Relaxed structures from a DFT study of an N dangling bond (backed by two Si) near the interface of Si3N4 on Si(001)

They can include metastable forms and reference structures, such as a clean host or a free molecule. Learned potentials proposed many of the starting structures, and made any amorphous part.

A reaction's end (H20N72Si163), relaxed in r2SCAN:
255
Lattice="11.5491 0 0 0 11.5491 0 0.5542 0.4135 28.1478" pbc="T T T"
N 6.862 3.528 0.028
N 11.401 5.033 0.095
Si 6.567 8.946 0.053
N 6.566 10.633 0.139
H 0.1 5.999 0.271
N 4.038 3.933 0.471
N 4.155 0.215 0.586
Si 9.716 0.458 0.798
Si 9.924 4.558 0.984
Si 9.722 8.466 0.972
Si 2.48 3.461 1.153
Si 5.643 3.796 1.217
Si 2.545 11.517 1.248
Si 2.815 7.723 1.327
Si 5.646 11.41 1.423
Si 5.211 7.83 1.55
Si 9.969 2.367 2.219
Si 2.126 5.664 2.346
Si 9.771 6.39 2.379
Si 5.886 5.805 2.511
Si 9.631 10.204 2.482
Si 5.994 1.915 2.58
Si 2.161 9.633 2.58
Si 2.267 1.805 2.711
Si 5.716 9.672 2.936
Si 8.038 2.159 3.725
Si 0.185 6.054 3.703
Si 0.2 2.146 3.791
Si 7.874 6.048 3.773
Si 0.097 9.88 3.768
Si 3.967 5.769 3.889
Si 7.827 9.845 3.953
Si 4.147 1.927 4.058
Si 3.838 9.73 4.223
Si 0.182 4.106 5.11
Si 7.931 4.076 5.116
Si 0.166 7.924 5.142
Si 0.165 0.22 5.194
Si 7.895 0.267 5.225
Si 7.854 7.884 5.242
Si 4.047 3.924 5.302
Si 3.949 7.696 5.32
Si 4.005 0.118 5.495
Si 9.829 4.056 6.516
Si 9.81 0.176 6.601
Si 2.062 4.027 6.561
Si 6.022 4.028 6.558
Si 2.02 7.844 6.612
Si 5.932 7.836 6.598
Si 9.81 7.856 6.554
Si 2.012 0.199 6.687
Si 6.014 0.182 6.683
Si 9.813 2.148 7.915
Si 9.814 5.946 7.934
Si 2.038 2.15 7.983
Si 5.979 2.144 7.976
Si 2.053 5.929 7.954
Si 5.97 5.928 7.954
Si 2.068 9.764 7.973
Si 5.975 9.752 7.972
Si 9.808 9.765 7.951
Si 7.911 2.147 9.314
Si 11.688 2.147 9.347
Si 4.009 2.151 9.287
Si 7.889 5.944 9.308
Si 11.713 5.928 9.334
Si 4.009 5.953 9.274
Si 7.887 9.736 9.337
Si 4.021 9.771 9.3
Si 11.718 9.742 9.351
Si 4.02 0.182 10.587
Si 7.895 0.18 10.599
Si 11.72 0.173 10.625
Si 4 4.068 10.667
Si 7.884 4.064 10.71
Si 11.719 4.058 10.738
Si 4.017 7.839 10.688
Si 7.875 7.814 10.734
Si 11.728 7.813 10.743
Si 5.952 0.22 11.914
Si 2.111 0.201 11.952
Si 5.913 4.083 12.029
Si 9.802 11.668 11.964
Si 2.119 4.077 12.086
Si 9.801 4.069 12.085
Si 2.124 7.825 12.111
Si 5.919 7.822 12.087
Si 9.798 7.779 12.103
Si 2.158 2.102 13.343
Si 5.886 2.127 13.299
Si 9.816 2.058 13.261
Si 2.079 9.847 13.319
Si 9.801 9.753 13.349
Si 5.977 9.862 13.261
Si 5.883 5.907 13.548
Si 2.147 5.926 13.591
Si 9.808 5.913 13.589
Si 7.857 2.02 14.512
Si 11.743 2.019 14.581
Si 4.052 10.013 14.561
Si 7.858 9.73 14.659
Si 11.717 9.77 14.704
Si 4.038 2.19 14.784
Si 7.81 5.835 14.908
Si 11.773 5.918 14.978
Si 4.033 5.927 15.106
Si 7.859 11.716 15.892
Si 4.122 8.22 15.974
Si 11.659 11.719 16.001
Si 4.013 0.271 16.113
Si 7.891 3.734 16.073
Si 11.742 3.786 16.086
Si 7.771 7.856 16.126
Si 11.853 7.969 16.236
Si 4.009 3.812 16.561
H 9.611 9.752 17.12
Si 9.697 0.644 17.253
Si 9.826 3.122 17.264
Si 9.747 8.262 17.282
Si 2.363 8.688 17.402
Si 6.036 11.687 17.352
Si 1.998 11.794 17.401
Si 5.918 8.527 17.453
Si 6.187 3.218 17.634
Si 1.835 3.3 17.726
N 6.104 10.131 18.16
N 2.117 10.254 18.265
N 6.262 1.536 18.445
N 1.664 1.653 18.465
N 2.786 7.434 18.548
N 5.668 7.391 18.748
N 9.845 4.006 18.848
H 6.877 10.097 18.84
N 1.37 4.526 18.93
H 6.431 6.735 18.875
H 11.604 7.142 18.892
N 6.699 4.303 18.971
Si 9.987 11.133 19.342
N 4.054 5.103 19.442
Si 4.192 6.842 19.41
N 11.146 9.808 19.412
Si 1.366 7.327 19.54
Si 8.296 4.108 19.625
Si 9.827 8.674 19.58
Si 11.372 4.235 19.757
Si 1.235 10.148 19.798
N 10.64 0.926 20.018
Si 0.699 1.355 20.004
N 8.766 10.033 20.056
Si 6.387 1.641 20.182
Si 5.416 4.342 20.201
Si 2.495 4.886 20.262
H 8.788 1.932 20.527
N 1.65 8.728 20.548
N 7.942 2.535 20.566
N 0.552 2.928 20.659
N 5.225 2.751 20.756
N 1.764 6.323 20.818
N 1.568 11.538 20.814
H 4.008 10.224 20.877
N 9.305 7.74 20.975
H 6.163 8.726 20.977
N 8.406 5.033 21.07
N 4.169 7.179 21.188
N 10.957 5.051 21.267
N 6.01 0.562 21.505
Si 2.588 7.724 21.53
H 9.284 0.411 21.579
H 6.5 5.899 21.608
Si 8.377 9.225 21.566
N 5.82 5.153 21.677
Si 9.623 6.154 21.682
N 6.645 9.232 21.72
N 3.128 4.373 21.811
H 8.597 11.862 21.848
N 4.001 10.403 21.883
Si 11.261 3.454 22.027
Si 8.331 3.637 22.032
Si 4.918 1.804 22.181
Si 4.298 5.716 22.219
Si 2.653 11.484 22.207
N 3.203 1.584 22.342
Si 5.71 10.564 22.297
N 9.777 2.778 22.393
H 11.599 8.739 22.456
Si 2.517 3.107 22.824
H 11.046 11.533 22.811
N 11.313 7.963 23.043
N 2.421 8.084 23.115
N 0.831 3.034 23.214
N 8.977 9.544 23.218
N 9.29 6.417 23.413
N 7.991 3.825 23.718
N 5.453 2.034 23.836
Si 9.823 8.092 23.822
N 2.106 10.852 23.801
N 10.896 11.532 23.819
N 8.22 0.968 23.942
Si 9.106 2.423 23.931
N 4.226 5.948 23.923
Si 1.114 7.433 23.93
N 6.063 10.824 24.008
N 1.369 5.79 24.084
H 4.44 7.927 24.239
Si 9.234 11.083 24.19
Si 2.674 9.259 24.31
N 3.086 3.525 24.372
Si 6.586 0.881 24.482
H 0.602 5.275 24.503
Si 8.397 5.347 24.492
Si 2.83 5.2 24.748
N 4.307 8.827 24.69
Si 12 2.753 24.841
Si 0.809 11.546 24.777
N 7.045 6.31 24.897
Si 5.498 5.644 25.028
N 10.293 2.53 25.074
Si 4.465 2.797 25.081
N 1.411 8.439 25.322
Si 5.562 9.768 25.294
N 1.297 1.491 25.542
N 10.103 8.396 25.549
N 5.242 4.14 25.798
N 11.96 4.096 25.901
N 8.814 10.829 25.866
N 9.122 4.894 26.016
N 11.9 10.716 26.149
N 6.567 1.001 26.218
N 3.925 1.732 26.326
Si 10.322 3.738 26.254
N 6.985 8.839 26.29
Si 11.67 9.038 26.261
Si 8.825 9.216 26.36
N 2.82 5.338 26.489
Si 6.769 7.079 26.458
N 4.746 10.574 26.528
N 5.194 6.521 26.579
Si 5.027 0.627 27.017
Si 2.305 1.719 26.951
H 4.029 10.03 26.989
Si 8.005 11.932 27.044
Si 4.444 5.063 27.079
Si 1.422 4.581 27.166
H 10.274 3.262 27.634
Si 8.586 5.083 27.689
N 7.792 6.581 27.699
Si 12.001 11.075 27.828
N 9.04 1.332 27.899
N 2.056 3.185 27.945
H 2.988 8.319 28.044
N 11.607 9.245 28.028
N 2.039 11.884 28.002
H 7.757 2.974 28.122
H 8.385 7.309 28.087
N 8.848 8.992 28.068

A reaction's end (H20N72Si163), relaxed in r2SCAN:
255
Lattice="11.5491 0 0 0 11.5491 0 0.5542 0.4135 28.1478" pbc="T T T"
N 6.862 3.529 0.022
Si 6.553 8.943 0.045
N 11.397 5.04 0.096
N 6.549 10.63 0.146
H 0.082 6.013 0.258
N 4.035 3.951 0.469
N 4.145 0.22 0.599
Si 9.701 0.457 0.808
Si 9.914 4.56 0.971
Si 9.704 8.458 0.981
Si 2.479 3.473 1.154
Si 5.643 3.8 1.207
Si 2.809 7.725 1.332
Si 2.54 11.522 1.267
Si 5.638 11.408 1.43
Si 5.204 7.828 1.548
Si 9.967 2.371 2.216
Si 2.119 5.666 2.348
Si 9.76 6.384 2.38
Si 5.883 5.804 2.508
Si 9.621 10.201 2.489
Si 5.992 1.917 2.575
Si 2.158 9.632 2.59
Si 2.268 1.816 2.716
Si 5.71 9.667 2.939
Si 8.036 2.159 3.722
Si 0.177 6.052 3.702
Si 0.198 2.149 3.79
Si 7.868 6.046 3.774
Si 0.091 9.878 3.771
Si 3.964 5.768 3.887
Si 7.819 9.842 3.958
Si 4.15 1.93 4.059
Si 3.836 9.727 4.229
Si 0.181 4.107 5.111
Si 7.929 4.074 5.114
Si 0.164 7.921 5.143
Si 0.164 0.221 5.192
Si 7.893 0.267 5.224
Si 7.852 7.88 5.244
Si 4.048 3.925 5.302
Si 3.95 7.692 5.322
Si 4.006 0.119 5.494
Si 9.827 4.055 6.514
Si 9.809 0.175 6.598
Si 2.063 4.027 6.56
Si 6.022 4.027 6.556
Si 2.02 7.84 6.612
Si 5.932 7.832 6.599
Si 9.809 7.853 6.553
Si 2.013 0.197 6.685
Si 6.015 0.181 6.683
Si 9.815 2.146 7.911
Si 9.815 5.942 7.933
Si 9.809 9.763 7.948
Si 2.041 2.149 7.98
Si 5.981 2.143 7.973
Si 2.056 5.926 7.956
Si 5.973 5.924 7.954
Si 2.071 9.761 7.97
Si 5.977 9.75 7.97
Si 7.914 2.145 9.309
Si 11.69 2.145 9.343
Si 4.013 2.15 9.284
Si 4.015 5.949 9.275
Si 7.891 5.94 9.306
Si 11.715 5.925 9.331
Si 7.889 9.733 9.336
Si 11.72 9.739 9.346
Si 4.025 9.768 9.298
Si 4.027 0.182 10.581
Si 7.899 0.179 10.594
Si 11.724 0.17 10.618
Si 4.008 4.064 10.668
Si 7.889 4.059 10.707
Si 11.723 4.054 10.735
Si 4.026 7.836 10.686
Si 7.879 7.808 10.73
Si 11.732 7.809 10.738
Si 2.117 0.198 11.941
Si 5.957 0.216 11.911
Si 5.923 4.078 12.031
Si 9.807 11.667 11.956
Si 2.123 4.075 12.081
Si 9.806 4.066 12.083
Si 2.13 7.818 12.103
Si 5.927 7.816 12.09
Si 9.801 7.772 12.098
Si 2.166 2.099 13.332
Si 5.894 2.121 13.3
Si 9.821 2.054 13.257
Si 2.095 9.843 13.302
Si 9.8 9.75 13.335
Si 5.99 9.86 13.259
Si 2.155 5.921 13.587
Si 5.895 5.899 13.55
Si 9.812 5.908 13.588
Si 7.867 2.021 14.515
Si 11.752 2.024 14.574
Si 4.063 9.994 14.552
Si 7.871 9.725 14.664
Si 11.726 9.75 14.666
Si 4.039 2.184 14.778
Si 7.822 5.839 14.915
Si 11.78 5.923 14.972
Si 4.039 5.916 15.102
Si 7.85 11.715 15.901
Si 4.15 8.201 15.965
Si 11.682 11.696 15.959
Si 4.039 0.258 16.092
Si 7.878 3.733 16.075
Si 11.744 3.789 16.088
Si 7.799 7.86 16.138
Si 11.857 7.978 16.218
Si 4.019 3.799 16.561
H 9.618 9.77 17.118
Si 9.726 0.673 17.194
Si 9.824 3.146 17.263
Si 9.769 8.278 17.302
Si 2.022 11.73 17.347
Si 2.384 8.646 17.378
Si 6.036 11.698 17.379
Si 5.935 8.519 17.456
Si 6.181 3.213 17.644
Si 1.838 3.295 17.719
N 6.094 10.13 18.158
N 2.148 10.222 18.243
N 1.638 1.584 18.429
N 6.253 1.544 18.453
N 2.8 7.416 18.539
H 11.691 7.111 18.733
N 5.679 7.399 18.758
N 9.844 3.911 18.883
N 6.681 4.324 18.939
H 6.45 6.757 18.915
H 6.832 10.082 18.872
N 1.373 4.436 18.989
Si 9.9 10.993 19.22
N 4.045 5.115 19.439
Si 4.203 6.849 19.416
N 11.158 9.839 19.359
Si 1.364 7.3 19.513
Si 9.894 8.555 19.631
Si 8.251 4.016 19.666
Si 11.366 4.153 19.792
Si 1.247 10.103 19.755
Si 0.876 1.309 19.975
N 8.783 9.901 20.016
H 9.966 1.611 20.065
N 10.557 0.784 20.18
Si 6.37 1.69 20.218
Si 5.406 4.335 20.186
Si 2.507 4.895 20.274
N 1.633 8.702 20.526
N 7.825 2.558 20.591
N 0.482 2.768 20.646
N 5.096 2.752 20.699
N 1.732 6.314 20.811
N 9.879 7.445 20.81
N 1.533 11.495 20.805
H 6.258 8.829 20.942
H 3.939 10.225 20.89
N 8.447 4.963 21.081
H 10.522 0.635 21.194
N 4.148 7.177 21.188
N 11.014 4.881 21.327
N 5.891 0.605 21.512
Si 2.564 7.713 21.534
H 6.553 5.819 21.638
Si 9.708 6.033 21.632
N 5.808 5.135 21.665
N 6.601 9.402 21.704
Si 8.226 9.99 21.677
N 3.105 4.378 21.827
H 8.257 11.454 21.827
N 3.913 10.401 21.894
Si 8.332 3.509 21.982
Si 11.242 3.323 22.05
H 11.343 8.07 22.127
Si 4.851 1.849 22.162
Si 4.303 5.72 22.22
N 3.14 1.588 22.349
Si 5.597 10.632 22.311
Si 2.608 11.485 22.25
N 9.774 2.608 22.377
Si 2.499 3.12 22.85
H 11.131 10.945 23.01
N 2.42 8.072 23.121
N 11.332 8.138 23.142
N 0.827 2.993 23.227
N 8.948 9.586 23.257
N 9.306 6.407 23.36
N 8.043 3.801 23.684
N 5.415 2.063 23.829
Si 9.784 8.102 23.787
N 2.076 10.85 23.823
N 10.894 11.5 23.83
Si 9.106 2.396 23.938
N 4.225 5.945 23.922
Si 1.091 7.463 23.946
N 8.204 0.959 23.978
N 5.991 10.866 24.018
N 1.358 5.81 24.074
H 4.435 7.93 24.247
Si 9.225 11.09 24.239
Si 2.661 9.25 24.318
N 3.058 3.538 24.396
Si 8.417 5.339 24.44
Si 6.556 0.907 24.483
H 0.58 5.284 24.454
Si 2.816 5.223 24.748
N 4.297 8.832 24.692
Si 0.798 11.547 24.818
Si 12.006 2.748 24.858
N 7.054 6.292 24.875
Si 5.504 5.635 25.019
N 10.303 2.501 25.078
Si 4.444 2.807 25.093
Si 5.541 9.785 25.299
N 1.417 8.432 25.351
N 10.088 8.4 25.541
N 1.288 1.486 25.571
N 5.233 4.142 25.804
N 11.956 4.097 25.902
N 8.808 10.839 25.91
N 9.119 4.882 25.992
N 6.547 1.01 26.227
Si 10.316 3.729 26.245
N 11.912 10.705 26.183
N 3.909 1.736 26.339
N 6.979 8.844 26.285
Si 11.657 9.028 26.268
Si 6.777 7.078 26.429
Si 8.823 9.216 26.366
N 2.812 5.356 26.492
N 4.729 10.574 26.547
N 5.2 6.527 26.561
Si 5.013 0.631 27.027
Si 2.295 1.722 26.975
H 4.027 10.021 27.02
Si 4.44 5.08 27.074
Si 7.984 11.94 27.059
Si 1.417 4.592 27.164
H 10.267 3.257 27.627
Si 8.582 5.08 27.66
N 7.791 6.579 27.677
N 9.015 1.34 27.924
Si 11.995 11.063 27.856
N 2.051 3.198 27.953
N 11.592 9.23 28.044
N 2.026 11.892 28.032
H 7.761 2.975 28.125
H 8.38 7.306 28.074
H 2.978 8.324 28.05
N 8.833 8.985 28.077

A reaction's end (H20N72Si163), relaxed in r2SCAN:
255
Lattice="11.5491 0 0 0 11.5491 0 0.5542 0.4135 28.1478" pbc="T T T"
N 6.862 3.53 0.028
Si 6.565 8.947 0.049
N 11.402 5.034 0.095
N 6.561 10.634 0.134
H 0.101 6 0.27
N 4.039 3.936 0.469
N 4.153 0.216 0.584
Si 9.712 0.46 0.797
Si 9.923 4.56 0.98
Si 9.72 8.467 0.974
Si 2.48 3.462 1.15
Si 5.643 3.797 1.214
Si 2.544 11.518 1.247
Si 2.815 7.724 1.328
Si 5.645 11.41 1.419
Si 5.21 7.831 1.548
Si 9.967 2.37 2.217
Si 2.125 5.664 2.346
Si 9.77 6.39 2.378
Si 5.886 5.806 2.51
Si 9.63 10.207 2.483
Si 5.993 1.915 2.578
Si 2.161 9.634 2.58
Si 2.267 1.807 2.709
Si 5.715 9.674 2.934
Si 8.037 2.161 3.724
Si 0.184 6.055 3.703
Si 0.199 2.147 3.789
Si 7.874 6.05 3.772
Si 0.097 9.882 3.769
Si 3.967 5.77 3.889
Si 7.825 9.847 3.954
Si 4.147 1.929 4.057
Si 3.838 9.732 4.223
Si 0.182 4.108 5.11
Si 7.93 4.078 5.116
Si 0.166 7.925 5.143
Si 0.165 0.222 5.194
Si 7.894 0.269 5.225
Si 7.854 7.885 5.242
Si 4.047 3.926 5.302
Si 3.949 7.698 5.32
Si 4.005 0.12 5.494
Si 9.828 4.058 6.516
Si 9.809 0.178 6.6
Si 2.062 4.029 6.562
Si 6.021 4.03 6.559
Si 2.021 7.845 6.612
Si 5.931 7.837 6.599
Si 9.81 7.858 6.554
Si 2.013 0.201 6.687
Si 6.014 0.184 6.684
Si 9.813 2.15 7.915
Si 9.814 5.947 7.935
Si 5.979 2.146 7.977
Si 2.039 2.152 7.984
Si 2.054 5.93 7.956
Si 5.97 5.93 7.957
Si 2.068 9.766 7.973
Si 5.974 9.754 7.973
Si 9.807 9.767 7.951
Si 7.911 2.149 9.314
Si 11.688 2.149 9.347
Si 4.01 2.153 9.289
Si 7.889 5.947 9.309
Si 11.713 5.93 9.335
Si 4.009 5.955 9.279
Si 7.886 9.738 9.338
Si 4.021 9.773 9.302
Si 11.718 9.744 9.35
Si 4.02 0.184 10.59
Si 7.895 0.182 10.6
Si 11.719 0.174 10.624
Si 4.001 4.069 10.671
Si 7.884 4.065 10.711
Si 11.719 4.06 10.739
Si 4.017 7.843 10.691
Si 7.876 7.817 10.736
Si 11.729 7.815 10.743
Si 5.952 0.221 11.917
Si 2.108 0.203 11.953
Si 5.916 4.085 12.033
Si 9.802 11.67 11.964
Si 2.118 4.078 12.089
Si 9.801 4.07 12.088
Si 2.124 7.828 12.115
Si 5.92 7.825 12.092
Si 9.8 7.781 12.105
Si 2.153 2.103 13.346
Si 5.884 2.128 13.303
Si 9.813 2.058 13.263
Si 2.082 9.852 13.322
Si 5.98 9.865 13.267
Si 9.801 9.756 13.351
Si 2.149 5.927 13.593
Si 5.886 5.91 13.551
Si 9.808 5.916 13.59
Si 7.855 2.022 14.517
Si 11.738 2.024 14.587
Si 4.054 10.016 14.566
Si 7.864 9.731 14.667
Si 11.718 9.773 14.705
Si 4.032 2.194 14.785
Si 7.814 5.841 14.911
Si 11.774 5.918 14.978
Si 4.034 5.926 15.108
Si 7.846 11.717 15.902
Si 4.134 8.219 15.972
Si 11.66 11.722 16.008
Si 4.027 0.277 16.115
Si 7.875 3.739 16.07
Si 11.731 3.788 16.096
Si 7.776 7.859 16.139
Si 11.86 7.97 16.232
Si 4.007 3.81 16.564
H 9.622 9.758 17.128
Si 9.688 0.669 17.242
Si 9.806 3.151 17.275
Si 9.759 8.266 17.283
Si 2.373 8.677 17.394
Si 6.038 11.703 17.383
Si 2.012 11.786 17.39
Si 5.92 8.531 17.465
Si 6.181 3.224 17.637
Si 1.83 3.313 17.729
N 6.093 10.135 18.175
N 2.132 10.247 18.255
N 1.667 1.643 18.47
N 6.286 1.554 18.45
N 2.783 7.434 18.55
N 5.668 7.384 18.748
H 6.397 6.678 18.817
N 9.816 3.988 18.869
N 6.66 4.344 18.937
N 1.353 4.517 18.947
H 11.599 7.174 18.901
H 6.847 10.097 18.874
Si 9.946 11.106 19.321
N 4.031 5.105 19.437
Si 4.192 6.838 19.413
N 11.156 9.854 19.409
Si 1.368 7.333 19.544
Si 9.85 8.664 19.585
Si 8.236 4.074 19.668
Si 11.344 4.237 19.759
Si 1.26 10.142 19.784
Si 0.807 1.357 20.022
N 8.767 10.014 20.041
N 10.692 0.855 20.11
Si 6.418 1.695 20.21
H 10.078 1.657 20.199
Si 5.383 4.306 20.186
Si 2.485 4.896 20.267
N 7.821 2.634 20.608
N 0.502 2.901 20.649
N 1.651 8.733 20.553
N 5.107 2.71 20.696
N 1.754 6.332 20.823
N 1.595 11.53 20.805
H 4.016 10.246 20.878
N 9.329 7.745 20.98
H 6.166 8.729 20.98
N 8.409 5.049 21.085
N 4.169 7.172 21.19
N 10.965 5.047 21.273
N 6.005 0.575 21.511
Si 2.591 7.724 21.537
H 9.131 0.384 21.6
H 6.531 5.795 21.608
Si 8.381 9.22 21.569
H 8.409 0.357 21.746
N 5.795 5.101 21.667
Si 9.616 6.142 21.685
N 6.652 9.245 21.713
N 3.102 4.374 21.815
N 4.005 10.402 21.888
Si 11.248 3.457 22.039
Si 8.308 3.588 21.992
Si 4.893 1.804 22.159
Si 4.298 5.703 22.216
Si 2.663 11.475 22.229
Si 5.718 10.581 22.295
N 3.179 1.577 22.36
N 9.78 2.755 22.387
H 11.607 8.764 22.481
Si 2.51 3.108 22.836
H 11.038 11.537 22.813
N 11.319 7.976 23.051
N 2.422 8.082 23.12
N 0.827 3.034 23.213
N 8.98 9.547 23.216
N 9.3 6.421 23.417
N 8.001 3.822 23.705
N 5.44 2.036 23.824
Si 9.826 8.092 23.825
N 2.102 10.842 23.806
N 10.893 11.527 23.821
N 8.22 0.97 23.945
Si 9.104 2.43 23.924
N 4.227 5.944 23.919
Si 1.114 7.433 23.936
N 6.064 10.827 24.008
N 1.366 5.79 24.087
H 4.447 7.928 24.235
Si 9.228 11.088 24.192
Si 2.677 9.252 24.321
N 3.081 3.528 24.379
Si 6.582 0.89 24.471
H 0.601 5.275 24.511
Si 8.399 5.336 24.479
Si 2.83 5.204 24.748
N 4.312 8.824 24.692
Si 11.995 2.751 24.841
Si 0.805 11.544 24.779
N 7.048 6.304 24.89
Si 5.501 5.638 25.023
N 10.291 2.526 25.074
Si 4.464 2.796 25.077
N 1.414 8.435 25.332
Si 5.565 9.771 25.292
N 1.295 1.489 25.539
N 10.103 8.398 25.553
N 5.241 4.137 25.796
N 11.959 4.094 25.901
N 8.813 10.83 25.868
N 9.121 4.893 26.014
N 6.563 1.005 26.212
N 11.898 10.714 26.151
N 3.922 1.732 26.323
Si 10.319 3.736 26.252
N 6.987 8.839 26.289
Si 11.67 9.037 26.264
Si 6.772 7.076 26.449
Si 8.826 9.218 26.361
N 2.819 5.341 26.489
N 4.745 10.575 26.526
N 5.197 6.519 26.573
Si 2.304 1.72 26.948
Si 5.026 0.629 27.013
H 4.033 10.027 26.991
Si 8 11.936 27.038
Si 4.445 5.064 27.075
Si 1.422 4.582 27.163
H 10.274 3.264 27.634
Si 8.585 5.083 27.682
N 7.791 6.581 27.696
Si 11.999 11.076 27.829
N 9.034 1.333 27.9
N 2.056 3.186 27.944
H 2.987 8.322 28.046
N 11.606 9.247 28.032
N 2.036 11.886 28.003
H 7.756 2.975 28.12
H 8.384 7.309 28.083
N 8.847 8.994 28.07
